Relaxed point defects in Dy5Pd2Bi (I4/mcm)

Each is one defect in a periodic cell, named by the atoms that it adds and removes. Nearby atoms may have rearranged, and its site needn't be the most stable one. Unless it was free, the lattice is the bulk crystal's, which may come from another functional.

One interstitial H atom (Bi2Dy10HPd4), relaxed in r2SCAN with the lattice free:
17
Lattice="-7.7988 0 -0.0001 0 -7.7988 0 3.8993 3.8994 6.8081" pbc="T T T"
Pd -2.822 -6.74 0.019
Dy -3.894 -3.912 0.006
Pd -4.965 -1.084 0.019
Dy -7.793 -0.013 0.006
Dy -5.098 -6.607 1.919
Dy -1.193 -5.111 1.895
Dy -6.594 -2.713 1.895
Dy -2.69 -1.217 1.919
Bi -3.894 -3.912 3.41
H -3.894 -0.013 3.41
Bi 0.006 -0.013 3.41
Dy -1.193 -2.713 4.925
Dy 2.701 -1.217 4.901
Dy -2.69 1.192 4.901
Dy 1.205 2.688 4.925
Pd -2.823 -1.084 6.801
Pd 2.834 1.059 6.801
